Relaxed structures from a DFT study of N on Se's site beside a vacancy of Se across the layer in free-standing monolayer 2H-WSe2

They can include metastable forms and reference structures, such as a clean host or a free molecule. Learned potentials proposed many of the starting structures, and made any amorphous part.

A slab (NSe70W36, charge -2, net moment 3 μB), relaxed in r2SCAN+rVV10:
107
Lattice="19.7951 0 0 -9.8975 17.143 0 0 0 19" pbc="T T F"
Se 3.241 1.909 7.817
Se 6.582 1.904 7.833
Se 9.898 1.904 7.839
Se 13.214 1.904 7.834
Se 16.554 1.909 7.818
Se -1.631 4.723 7.814
Se 1.631 4.722 7.813
Se 8.243 4.757 7.835
Se 11.552 4.757 7.836
Se -3.291 7.613 7.828
Se 0 7.606 7.841
Se 3.291 7.612 7.828
Se 6.593 7.614 7.834
Se 9.898 7.616 7.838
Se 13.202 7.615 7.835
Se -4.947 10.476 7.837
Se -1.648 10.475 7.832
Se 1.649 10.475 7.832
Se 4.948 10.476 7.837
Se 8.246 10.476 7.836
Se 11.549 10.476 7.836
Se -6.602 13.341 7.83
Se -3.301 13.336 7.834
Se 0 13.336 7.834
Se 3.302 13.336 7.834
Se 6.603 13.342 7.831
Se 9.898 13.341 7.847
Se -8.279 16.225 7.828
Se -4.966 16.199 7.844
Se -1.654 16.193 7.834
Se 1.655 16.193 7.835
Se 4.967 16.199 7.845
Se 8.28 16.226 7.828
Se 4.932 4.753 7.85
Se 14.863 4.754 7.851
W 3.272 0.017 9.5
W 6.593 0.002 9.497
W 13.202 0.002 9.498
W 16.523 0.017 9.5
W 4.925 2.835 9.499
W 14.87 2.836 9.5
W -1.661 2.879 9.507
W 1.66 2.878 9.505
W 8.238 2.853 9.497
W 11.557 2.853 9.497
W -3.27 5.718 9.496
W 0 5.687 9.496
W 3.269 5.717 9.496
W 6.594 5.712 9.497
W 9.897 5.707 9.497
W 13.201 5.712 9.497
W -4.94 8.565 9.496
W -1.652 8.57 9.496
W 1.652 8.57 9.496
W 4.941 8.565 9.496
W 8.243 8.568 9.496
W 11.552 8.569 9.496
W -6.597 11.436 9.496
W -3.295 11.431 9.495
W 0 11.429 9.495
W 3.296 11.43 9.495
W 6.598 11.436 9.496
W 9.898 11.427 9.497
W -8.238 14.294 9.499
W -4.953 14.283 9.497
W -1.651 14.287 9.496
W 1.652 14.287 9.496
W 4.954 14.284 9.497
W 8.239 14.295 9.5
W 0 17.14 9.497
W 9.899 17.132 9.521
N -0.001 1.9 9.866
Se 4.931 4.756 11.146
Se 14.864 4.757 11.146
Se 0 7.606 11.15
Se 3.251 1.903 11.186
Se 6.584 1.903 11.162
Se 9.897 1.904 11.155
Se 13.211 1.903 11.162
Se 16.543 1.903 11.187
Se -1.625 4.736 11.186
Se 1.624 4.735 11.185
Se 8.243 4.757 11.158
Se 11.552 4.757 11.158
Se -3.291 7.614 11.164
Se 3.291 7.613 11.164
Se 6.593 7.615 11.158
Se 9.897 7.616 11.155
Se 13.202 7.616 11.158
Se -4.946 10.476 11.154
Se -1.648 10.475 11.158
Se 1.648 10.475 11.158
Se 4.947 10.475 11.154
Se 8.246 10.476 11.157
Se 11.549 10.476 11.157
Se -6.6 13.338 11.165
Se -3.3 13.335 11.158
Se 0 13.335 11.156
Se 3.301 13.335 11.158
Se 6.601 13.338 11.165
Se 9.898 13.34 11.15
Se -8.265 16.215 11.183
Se -4.965 16.198 11.152
Se -1.653 16.192 11.158
Se 1.654 16.192 11.158
Se 4.966 16.199 11.152
Se 8.267 16.215 11.183

A slab (NSe70W36, charge -2, net moment 1 μB), relaxed in r2SCAN+rVV10:
107
Lattice="19.7951 0 0 -9.8975 17.143 0 0 0 19" pbc="T T F"
Se 3.235 1.909 7.819
Se 6.58 1.902 7.833
Se 9.898 1.904 7.836
Se 13.216 1.903 7.834
Se 16.561 1.911 7.823
Se -1.626 4.715 7.814
Se 1.624 4.716 7.812
Se 4.929 4.752 7.844
Se 8.241 4.757 7.832
Se 11.554 4.757 7.833
Se 14.865 4.752 7.846
Se -3.29 7.61 7.828
Se 0 7.603 7.836
Se 3.29 7.609 7.828
Se 6.592 7.614 7.83
Se 9.897 7.615 7.836
Se 13.203 7.614 7.83
Se -4.948 10.476 7.834
Se -1.648 10.474 7.83
Se 1.649 10.474 7.831
Se 4.948 10.476 7.835
Se 8.247 10.477 7.833
Se 11.548 10.477 7.833
Se -6.605 13.344 7.832
Se -3.302 13.336 7.832
Se 0.001 13.336 7.835
Se 3.304 13.336 7.833
Se 6.607 13.345 7.834
Se 9.898 13.346 7.848
Se -8.292 16.234 7.832
Se -4.971 16.199 7.844
Se -1.654 16.193 7.832
Se 1.656 16.193 7.833
Se 4.973 16.201 7.847
Se 8.294 16.237 7.835
W 0.004 0.007 9.535
W 3.264 0.013 9.502
W 6.592 -0.001 9.496
W 13.204 -0.001 9.498
W 16.531 0.015 9.504
W 4.917 2.836 9.494
W 14.877 2.838 9.496
W -1.646 2.873 9.513
W 1.647 2.872 9.508
W 8.239 2.854 9.494
W 11.556 2.854 9.495
W -3.269 5.71 9.493
W 0 5.687 9.496
W 3.268 5.708 9.492
W 6.591 5.711 9.493
W 9.897 5.705 9.493
W 13.203 5.712 9.494
W -4.943 8.566 9.492
W -1.648 8.568 9.493
W 1.647 8.568 9.493
W 4.943 8.565 9.493
W 8.24 8.568 9.493
W 11.554 8.568 9.493
W -6.599 11.432 9.494
W -3.296 11.429 9.493
W 0 11.426 9.493
W 3.297 11.429 9.494
W 6.6 11.433 9.494
W 9.898 11.427 9.496
W -8.243 14.306 9.498
W -4.952 14.285 9.496
W -1.654 14.288 9.494
W 1.655 14.289 9.495
W 4.952 14.286 9.498
W 8.245 14.308 9.5
W 0 17.14 9.494
N -0.001 1.907 9.963
Se 4.93 4.753 11.143
Se 14.864 4.755 11.145
Se 9.898 13.34 11.149
Se 3.251 1.899 11.185
Se 6.581 1.904 11.157
Se 9.897 1.904 11.153
Se 13.214 1.905 11.158
Se 16.543 1.901 11.188
Se -1.626 4.738 11.186
Se 1.625 4.735 11.185
Se 8.241 4.758 11.154
Se 11.553 4.758 11.155
Se -3.291 7.611 11.158
Se 0 7.604 11.152
Se 3.29 7.609 11.157
Se 6.591 7.614 11.155
Se 9.897 7.616 11.15
Se 13.203 7.615 11.156
Se -4.947 10.475 11.152
Se -1.649 10.473 11.155
Se 1.649 10.473 11.155
Se 4.948 10.474 11.152
Se 8.246 10.474 11.155
Se 11.549 10.475 11.155
Se -6.603 13.339 11.16
Se -3.301 13.334 11.157
Se 0 13.335 11.153
Se 3.301 13.334 11.158
Se 6.605 13.34 11.161
Se -8.262 16.216 11.188
Se -4.966 16.198 11.152
Se -1.654 16.192 11.157
Se 1.654 16.192 11.157
Se 4.967 16.198 11.154
Se 8.266 16.219 11.188

A slab (NSe70W36, charge -2, net moment 1 μB), relaxed in r2SCAN+rVV10:
107
Lattice="19.7951 0 0 -9.8975 17.143 0 0 0 19" pbc="T T F"
Se 3.252 1.897 7.815
Se 6.578 1.903 7.844
Se 9.892 1.906 7.848
Se 13.206 1.908 7.841
Se 16.534 1.906 7.813
Se -1.638 4.743 7.812
Se 1.615 4.727 7.816
Se 8.234 4.758 7.845
Se 11.543 4.761 7.845
Se -3.3 7.615 7.84
Se -0.006 7.604 7.847
Se 3.284 7.606 7.844
Se 6.585 7.614 7.846
Se 9.89 7.619 7.85
Se 13.194 7.62 7.844
Se -4.953 10.478 7.847
Se -1.654 10.476 7.844
Se 1.645 10.473 7.844
Se 4.943 10.476 7.848
Se 8.242 10.479 7.845
Se 11.543 10.48 7.844
Se -6.605 13.342 7.84
Se -3.304 13.336 7.844
Se -0.002 13.335 7.847
Se 3.298 13.336 7.843
Se 6.603 13.345 7.841
Se -8.262 16.219 7.813
Se -4.967 16.198 7.847
Se -1.657 16.193 7.844
Se 1.648 16.194 7.843
Se 4.963 16.202 7.847
Se 8.264 16.227 7.812
Se 4.924 4.751 7.857
Se 14.852 4.761 7.852
Se 9.896 13.346 7.853
N -0.004 1.905 9.033
W 0.009 0.002 9.474
W 3.267 0.011 9.502
W 6.588 0 9.506
W 9.893 -0.002 9.506
W 13.197 0.002 9.502
W 16.527 0.02 9.495
W 4.917 2.834 9.508
W 14.868 2.844 9.501
W -1.642 2.872 9.471
W 1.651 2.857 9.498
W 8.235 2.855 9.507
W 11.549 2.856 9.506
W -3.28 5.714 9.503
W -0.013 5.685 9.501
W 3.26 5.701 9.508
W 6.585 5.71 9.508
W 9.887 5.708 9.507
W 13.194 5.716 9.505
W -1.655 8.571 9.505
W 1.64 8.568 9.506
W 4.936 8.565 9.507
W 8.233 8.572 9.507
W 11.545 8.575 9.507
W 14.845 8.57 9.507
W -6.604 11.435 9.507
W -3.301 11.431 9.507
W -0.004 11.426 9.506
W 3.292 11.431 9.506
W 6.595 11.436 9.506
W 9.894 11.431 9.505
W -8.241 14.309 9.504
W -4.955 14.287 9.505
W -1.656 14.289 9.506
W 1.651 14.29 9.505
W 4.948 14.291 9.502
W 8.244 14.317 9.502
Se 3.238 1.905 11.189
Se 6.578 1.902 11.17
Se 9.894 1.905 11.165
Se 13.211 1.907 11.166
Se 16.56 1.921 11.166
Se -1.637 4.712 11.176
Se 1.614 4.711 11.186
Se 4.923 4.75 11.157
Se 8.234 4.758 11.17
Se 11.545 4.76 11.167
Se 14.856 4.757 11.152
Se -3.297 7.612 11.17
Se -0.008 7.601 11.16
Se 3.282 7.607 11.17
Se 6.585 7.614 11.17
Se 9.89 7.619 11.165
Se 13.194 7.618 11.169
Se -4.952 10.478 11.166
Se -1.653 10.475 11.169
Se 1.645 10.473 11.169
Se 4.944 10.477 11.165
Se 8.242 10.481 11.167
Se 11.542 10.481 11.169
Se -6.607 13.345 11.171
Se -3.305 13.337 11.169
Se -0.001 13.336 11.165
Se 3.301 13.338 11.168
Se 6.603 13.349 11.166
Se 9.896 13.351 11.153
Se -8.288 16.234 11.177
Se -4.97 16.198 11.161
Se -1.657 16.193 11.169
Se 1.651 16.195 11.168
Se 4.969 16.206 11.153
Se 8.288 16.242 11.17

A slab (NSe70W36, charge -2, net moment 5 μB), relaxed in r2SCAN+rVV10:
107
Lattice="19.7951 0 0 -9.8975 17.143 0 0 0 19" pbc="T T F"
Se 3.221 1.875 7.82
Se 6.575 1.897 7.836
Se 9.899 1.905 7.84
Se 13.232 1.913 7.841
Se 1.585 4.709 7.82
Se -1.669 4.835 7.756
Se 8.228 4.752 7.839
Se 11.543 4.757 7.84
Se 14.851 4.772 7.839
Se -3.306 7.649 7.828
Se -0.002 7.626 7.845
Se 3.281 7.602 7.836
Se 6.581 7.606 7.839
Se 9.887 7.612 7.838
Se 13.192 7.62 7.837
Se -4.943 10.479 7.834
Se -1.643 10.487 7.834
Se 1.652 10.482 7.832
Se 4.95 10.476 7.84
Se 8.242 10.474 7.839
Se 11.546 10.471 7.837
Se -6.575 13.311 7.828
Se -3.286 13.333 7.834
Se 0.011 13.339 7.835
Se 3.311 13.335 7.841
Se 9.909 13.332 7.839
Se 6.624 13.359 7.841
Se -8.195 16.136 7.756
Se -4.944 16.185 7.845
Se -1.643 16.189 7.832
Se 1.657 16.199 7.841
Se 4.925 16.176 7.784
Se 16.608 1.909 7.874
Se 4.903 4.735 7.852
Se 8.308 16.284 7.874
N -0.155 1.815 9.499
W 1.617 2.838 9.5
W 4.907 2.815 9.5
W 8.233 2.848 9.5
W 11.559 2.851 9.5
W 14.882 2.875 9.5
W -1.604 3.081 9.5
W -0.049 5.71 9.5
W 3.243 5.698 9.5
W 6.573 5.699 9.5
W 9.885 5.706 9.5
W 13.193 5.716 9.5
W -3.307 5.76 9.5
W -4.952 8.583 9.5
W -1.656 8.59 9.5
W 1.652 8.584 9.5
W 4.934 8.562 9.5
W 8.236 8.564 9.5
W 11.54 8.567 9.5
W -6.589 11.419 9.5
W -3.292 11.432 9.5
W 0.008 11.435 9.5
W 3.297 11.428 9.5
W 6.599 11.441 9.5
W 9.898 11.424 9.5
W -8.211 14.256 9.5
W -4.935 14.27 9.5
W -1.639 14.288 9.5
W 1.658 14.29 9.5
W 4.956 14.309 9.5
W 8.282 14.306 9.5
W -9.682 17.07 9.5
W -6.627 17.101 9.5
W -3.287 17.138 9.5
W -0.001 17.141 9.5
W 3.324 17.137 9.5
W 6.496 17.084 9.5
Se 16.608 1.909 11.126
Se 4.903 4.735 11.147
Se 8.307 16.284 11.126
Se 3.222 1.875 11.179
Se 6.575 1.897 11.163
Se 9.899 1.904 11.159
Se 13.232 1.913 11.158
Se 1.585 4.709 11.179
Se -1.669 4.835 11.244
Se 8.228 4.752 11.161
Se 11.543 4.757 11.16
Se 14.851 4.772 11.16
Se -3.306 7.65 11.171
Se -0.002 7.626 11.154
Se 3.281 7.602 11.163
Se 6.581 7.606 11.161
Se 9.887 7.612 11.161
Se 13.192 7.62 11.162
Se -4.943 10.479 11.166
Se -1.643 10.487 11.166
Se 1.652 10.482 11.167
Se 4.95 10.476 11.159
Se 8.242 10.474 11.16
Se 11.546 10.471 11.163
Se -6.575 13.311 11.171
Se -3.286 13.333 11.165
Se 0.011 13.339 11.164
Se 3.311 13.335 11.159
Se 9.909 13.332 11.16
Se 6.623 13.359 11.158
Se -8.195 16.136 11.244
Se -4.944 16.185 11.154
Se -1.643 16.189 11.167
Se 1.657 16.199 11.159
Se 4.924 16.176 11.216

A slab (NSe70W36, charge -2, net moment 1 μB), relaxed in HSE06:
107
Lattice="19.7233 0 0 -9.8616 17.0809 0 0 0 19" pbc="T T F"
Se 6.53 1.904 7.831
Se 9.86 1.898 7.826
Se 13.189 1.893 7.823
Se 16.562 1.886 7.835
Se -1.571 4.64 7.836
Se 1.602 4.671 7.838
Se 4.911 4.735 7.836
Se 8.21 4.74 7.826
Se 11.515 4.737 7.819
Se 14.822 4.727 7.814
Se -3.263 7.559 7.822
Se 0.005 7.558 7.837
Se 3.274 7.565 7.837
Se 6.566 7.589 7.831
Se 9.862 7.591 7.824
Se 13.16 7.587 7.819
Se -4.932 10.44 7.825
Se -1.643 10.43 7.829
Se 1.643 10.429 7.835
Se 4.931 10.438 7.836
Se 8.216 10.446 7.83
Se 11.505 10.447 7.826
Se -6.602 13.32 7.831
Se -3.302 13.295 7.827
Se -0.002 13.286 7.83
Se 3.295 13.29 7.835
Se 6.59 13.31 7.836
Se 9.86 13.307 7.835
Se -1.66 16.139 7.827
Se 1.651 16.135 7.829
Se 4.962 16.144 7.837
Se -4.98 16.16 7.836
Se 8.26 16.205 7.837
Se 3.154 1.935 7.866
Se -8.317 16.23 7.866
W 3.233 0.031 9.504
W 6.551 0.006 9.487
W 9.858 0 9.483
W 13.165 0.001 9.487
W 16.473 0.003 9.505
W -0.061 0.194 9.534
W -1.391 2.7 9.467
W 1.447 2.802 9.535
W 8.203 2.841 9.483
W 11.524 2.839 9.477
W 14.844 2.844 9.477
W 4.886 2.853 9.499
W -3.259 5.65 9.477
W 0.016 5.659 9.505
W 3.271 5.666 9.498
W 6.567 5.69 9.489
W 9.866 5.688 9.479
W 13.167 5.683 9.473
W -4.915 8.528 9.477
W -1.636 8.525 9.487
W 1.638 8.527 9.495
W 4.921 8.533 9.492
W 8.217 8.541 9.486
W 11.512 8.539 9.479
W -6.578 11.403 9.483
W -3.289 11.39 9.483
W -0.002 11.385 9.489
W 3.286 11.388 9.492
W 6.576 11.399 9.492
W 9.861 11.395 9.488
W -1.652 14.238 9.484
W 1.644 14.236 9.489
W 4.939 14.245 9.495
W -4.948 14.251 9.486
W 8.234 14.262 9.497
W 11.477 14.27 9.499
N 0.014 1.889 10.609
Se 6.545 1.901 11.147
Se 9.865 1.901 11.136
Se 13.188 1.903 11.138
Se 16.543 1.915 11.143
Se -1.605 4.643 11.143
Se 8.218 4.74 11.141
Se 11.52 4.738 11.133
Se 14.819 4.729 11.132
Se -3.272 7.554 11.137
Se 6.573 7.589 11.147
Se 9.868 7.588 11.138
Se 13.162 7.582 11.133
Se -4.932 10.434 11.135
Se -1.648 10.431 11.143
Se 1.64 10.433 11.15
Se 4.931 10.438 11.148
Se 8.22 10.441 11.147
Se 11.51 10.44 11.141
Se -6.592 13.309 11.146
Se -3.3 13.292 11.141
Se -0.006 13.288 11.144
Se 3.29 13.29 11.15
Se -1.656 16.139 11.141
Se 1.647 16.139 11.143
Se -4.966 16.152 11.145
Se 3.206 1.908 11.18
Se 1.624 4.686 11.186
Se 4.92 4.739 11.154
Se -0.003 7.57 11.155
Se 3.278 7.572 11.154
Se 6.587 13.303 11.154
Se 9.861 13.297 11.153
Se 4.948 16.145 11.155
Se -8.268 16.197 11.179
Se 8.259 16.178 11.185

A slab (NSe70W36, charge +1), relaxed in rev-vdW-DF2:
107
Lattice="19.8263 0 0 -9.9132 17.1701 0 0 0 19" pbc="T T F"
Se 3.256 1.917 7.812
Se 6.601 1.908 7.813
Se 9.913 1.908 7.823
Se 13.226 1.908 7.813
Se 16.571 1.917 7.812
Se -1.636 4.723 7.812
Se 1.636 4.723 7.813
Se 4.955 4.769 7.82
Se 8.261 4.768 7.815
Se 11.565 4.768 7.815
Se 14.871 4.769 7.82
Se -3.301 7.624 7.813
Se 0 7.606 7.829
Se 3.301 7.624 7.813
Se 6.608 7.632 7.815
Se 9.913 7.631 7.818
Se 13.219 7.632 7.815
Se -4.957 10.493 7.823
Se -1.652 10.487 7.824
Se 1.652 10.487 7.824
Se 4.957 10.492 7.823
Se 8.26 10.493 7.815
Se 11.566 10.493 7.815
Se -6.613 13.361 7.813
Se -3.309 13.358 7.824
Se 0 13.355 7.828
Se 3.309 13.358 7.824
Se 6.613 13.361 7.814
Se 9.913 13.356 7.82
Se -4.978 16.229 7.829
Se -1.658 16.219 7.824
Se 1.658 16.219 7.824
Se 4.978 16.229 7.829
Se -8.293 16.254 7.812
Se 8.293 16.254 7.812
W 0 0.039 9.501
W 3.264 0.024 9.504
W 6.599 0.01 9.502
W 9.913 0.001 9.504
W 13.227 0.01 9.502
W 16.563 0.024 9.504
W -1.616 2.841 9.5
W 1.618 2.842 9.501
W 4.941 2.851 9.491
W 8.252 2.863 9.499
W 11.574 2.863 9.499
W 14.886 2.851 9.491
W -3.288 5.715 9.491
W 0 5.676 9.504
W 3.287 5.715 9.491
W 6.611 5.725 9.496
W 9.913 5.721 9.498
W 13.215 5.725 9.496
W -4.953 8.576 9.499
W -1.656 8.572 9.502
W 1.656 8.572 9.502
W 4.953 8.576 9.499
W 8.259 8.586 9.498
W 11.568 8.586 9.498
W -3.305 11.447 9.504
W 0 11.441 9.506
W 3.305 11.446 9.504
W 9.913 11.444 9.497
W -6.614 11.454 9.499
W 6.614 11.454 9.5
W -8.259 14.327 9.491
W -4.97 14.312 9.502
W -1.657 14.311 9.506
W 1.657 14.311 9.506
W 4.97 14.312 9.503
W 8.26 14.327 9.491
N 0.001 1.907 10.066
Se 3.25 1.93 11.188
Se 6.596 1.915 11.184
Se 9.913 1.912 11.179
Se 13.231 1.915 11.184
Se 16.577 1.931 11.187
Se -1.644 4.71 11.187
Se 1.644 4.711 11.188
Se 4.951 4.766 11.166
Se 8.26 4.77 11.181
Se 11.567 4.77 11.181
Se 14.875 4.766 11.166
Se -3.303 7.616 11.184
Se 0 7.607 11.177
Se 3.303 7.616 11.184
Se 6.609 7.63 11.181
Se 9.913 7.631 11.178
Se 13.218 7.63 11.181
Se -4.96 10.491 11.179
Se -1.654 10.484 11.185
Se 1.654 10.484 11.185
Se 4.96 10.491 11.179
Se 8.262 10.494 11.181
Se 11.564 10.494 11.181
Se -6.621 13.363 11.184
Se -3.313 13.357 11.185
Se 0 13.355 11.184
Se 3.313 13.358 11.185
Se 6.621 13.363 11.184
Se 9.913 13.361 11.166
Se -4.977 16.228 11.177
Se -1.659 16.222 11.185
Se 1.659 16.222 11.185
Se 4.978 16.228 11.176
Se -8.308 16.252 11.188
Se 8.307 16.252 11.188

A slab (NSe70W36, net moment 1 μB), relaxed in rev-vdW-DF2:
107
Lattice="19.8263 0 0 -9.9132 17.1701 0 0 0 19" pbc="T T F"
Se 3.235 1.898 7.796
Se 6.593 1.902 7.795
Se 9.914 1.908 7.807
Se 13.237 1.913 7.806
Se 16.596 1.937 7.816
Se -1.642 4.748 7.796
Se 1.609 4.714 7.796
Se 4.941 4.76 7.798
Se 8.257 4.765 7.798
Se 11.568 4.768 7.804
Se 14.878 4.769 7.82
Se -3.302 7.631 7.807
Se -0.004 7.614 7.817
Se 3.292 7.62 7.796
Se 6.603 7.629 7.798
Se 9.912 7.631 7.805
Se 13.22 7.632 7.807
Se -4.955 10.494 7.814
Se -1.651 10.49 7.813
Se 1.652 10.49 7.808
Se 4.957 10.493 7.808
Se 8.261 10.496 7.804
Se 11.567 10.494 7.807
Se -6.608 13.357 7.807
Se -3.306 13.357 7.813
Se 0.003 13.356 7.813
Se 3.314 13.361 7.808
Se 6.623 13.369 7.805
Se 9.917 13.362 7.819
Se -8.274 16.237 7.795
Se -4.973 16.221 7.817
Se -1.655 16.217 7.808
Se 1.663 16.221 7.808
Se 4.986 16.233 7.817
Se 8.324 16.266 7.816
W 0.048 -0.001 9.52
W 3.271 0.003 9.495
W 6.602 0.005 9.486
W 9.915 0 9.486
W 13.23 0.01 9.489
W 16.563 0.024 9.496
W 1.561 2.808 9.463
W 4.928 2.844 9.468
W -1.631 2.905 9.521
W 8.246 2.859 9.48
W 11.574 2.862 9.486
W 14.892 2.853 9.493
W -3.289 5.73 9.49
W -0.014 5.693 9.495
W 3.275 5.707 9.469
W 6.601 5.719 9.475
W 9.909 5.718 9.482
W 13.215 5.726 9.489
W -4.954 8.582 9.492
W -1.656 8.581 9.495
W 1.653 8.576 9.487
W 4.947 8.573 9.48
W 8.254 8.584 9.482
W 11.566 8.585 9.487
W -3.302 11.448 9.494
W 0.002 11.445 9.492
W 3.306 11.448 9.486
W 9.914 11.444 9.488
W -6.61 11.451 9.492
W 6.613 11.455 9.485
W -8.247 14.319 9.489
W -4.962 14.308 9.494
W -1.653 14.312 9.491
W 1.66 14.313 9.488
W 4.972 14.314 9.489
W 8.265 14.332 9.492
N -0.045 1.882 10.049
Se 4.938 4.758 11.141
Se 3.227 1.927 11.155
Se 6.584 1.913 11.163
Se 9.909 1.912 11.16
Se 13.23 1.913 11.172
Se 16.569 1.915 11.193
Se 1.63 4.692 11.155
Se -1.651 4.753 11.205
Se 8.25 4.767 11.159
Se 11.562 4.768 11.166
Se 14.874 4.769 11.163
Se -3.305 7.631 11.179
Se 0.003 7.617 11.168
Se 3.297 7.607 11.163
Se 6.601 7.623 11.159
Se 9.907 7.628 11.162
Se 13.215 7.631 11.171
Se -4.957 10.493 11.171
Se -1.649 10.492 11.174
Se 1.657 10.488 11.168
Se 4.958 10.487 11.16
Se 8.258 10.491 11.166
Se 11.564 10.491 11.171
Se -6.61 13.355 11.179
Se -3.304 13.358 11.174
Se 0.005 13.358 11.169
Se 3.315 13.359 11.167
Se 6.62 13.363 11.172
Se 9.915 13.358 11.162
Se -8.276 16.226 11.204
Se -4.967 16.226 11.168
Se -1.655 16.223 11.168
Se 1.661 16.223 11.167
Se 4.98 16.23 11.163
Se 8.291 16.254 11.192

A slab (NSe70W36, charge -1, net moment 2 μB), relaxed in rev-vdW-DF2:
107
Lattice="19.8263 0 0 -9.9132 17.1701 0 0 0 19" pbc="T T F"
Se 3.246 1.916 7.802
Se 6.595 1.906 7.806
Se 9.914 1.907 7.815
Se 13.232 1.906 7.809
Se 16.58 1.916 7.804
Se -1.631 4.715 7.803
Se 1.63 4.716 7.802
Se 4.942 4.761 7.822
Se 8.257 4.766 7.809
Se 11.57 4.766 7.81
Se 14.885 4.76 7.824
Se -3.296 7.62 7.808
Se 0 7.61 7.822
Se 3.296 7.621 7.806
Se 6.604 7.629 7.808
Se 9.914 7.631 7.812
Se 13.223 7.628 7.81
Se -4.956 10.493 7.814
Se -1.651 10.488 7.811
Se 1.651 10.489 7.811
Se 4.956 10.494 7.814
Se 8.26 10.498 7.809
Se 11.566 10.498 7.809
Se -6.615 13.367 7.807
Se -3.308 13.358 7.811
Se 0 13.355 7.814
Se 3.308 13.358 7.812
Se 6.614 13.368 7.808
Se 9.913 13.371 7.823
Se -4.975 16.227 7.821
Se -1.656 16.217 7.811
Se 1.657 16.218 7.812
Se 4.975 16.227 7.824
Se -8.298 16.262 7.804
Se 8.297 16.262 7.805
W 0 0.01 9.514
W 3.276 0.016 9.497
W 6.605 0.004 9.492
W 13.221 0.004 9.494
W 16.551 0.016 9.5
W 4.939 2.842 9.49
W 14.888 2.842 9.493
W -1.643 2.857 9.513
W 1.643 2.858 9.511
W 8.251 2.858 9.489
W 11.575 2.858 9.491
W -3.279 5.718 9.492
W 0 5.691 9.498
W 3.279 5.718 9.49
W 6.606 5.722 9.489
W 9.913 5.718 9.488
W 13.22 5.722 9.49
W -4.949 8.578 9.49
W -1.654 8.58 9.493
W 1.654 8.58 9.493
W 4.949 8.578 9.489
W 8.257 8.587 9.488
W 11.57 8.587 9.489
W -3.301 11.448 9.491
W 0 11.443 9.492
W 3.301 11.448 9.491
W 9.913 11.449 9.49
W -6.611 11.457 9.49
W 6.611 11.457 9.49
W -8.253 14.333 9.491
W -4.962 14.309 9.492
W -1.655 14.31 9.492
W 1.655 14.31 9.493
W 4.962 14.309 9.494
W 8.253 14.332 9.492
W 0 17.166 9.491
N 0 1.908 10.004
Se 3.265 1.909 11.196
Se 6.596 1.908 11.175
Se 9.913 1.908 11.166
Se 13.23 1.908 11.177
Se 16.562 1.909 11.198
Se -1.633 4.736 11.197
Se 1.634 4.736 11.196
Se 4.945 4.762 11.158
Se 8.257 4.767 11.168
Se 11.568 4.767 11.17
Se 14.882 4.763 11.161
Se -3.298 7.621 11.176
Se 0 7.614 11.167
Se 3.299 7.62 11.175
Se 6.605 7.629 11.168
Se 9.913 7.631 11.164
Se 13.221 7.629 11.169
Se -4.957 10.493 11.166
Se -1.652 10.489 11.172
Se 1.652 10.489 11.172
Se 4.957 10.492 11.166
Se 8.261 10.496 11.169
Se 11.566 10.496 11.169
Se -6.615 13.365 11.175
Se -3.308 13.357 11.172
Se 0 13.354 11.17
Se 3.307 13.356 11.173
Se 6.615 13.364 11.177
Se 9.914 13.367 11.16
Se -8.281 16.249 11.197
Se -4.972 16.225 11.167
Se -1.656 16.218 11.172
Se 1.655 16.218 11.173
Se 4.972 16.225 11.169
Se 8.282 16.248 11.197
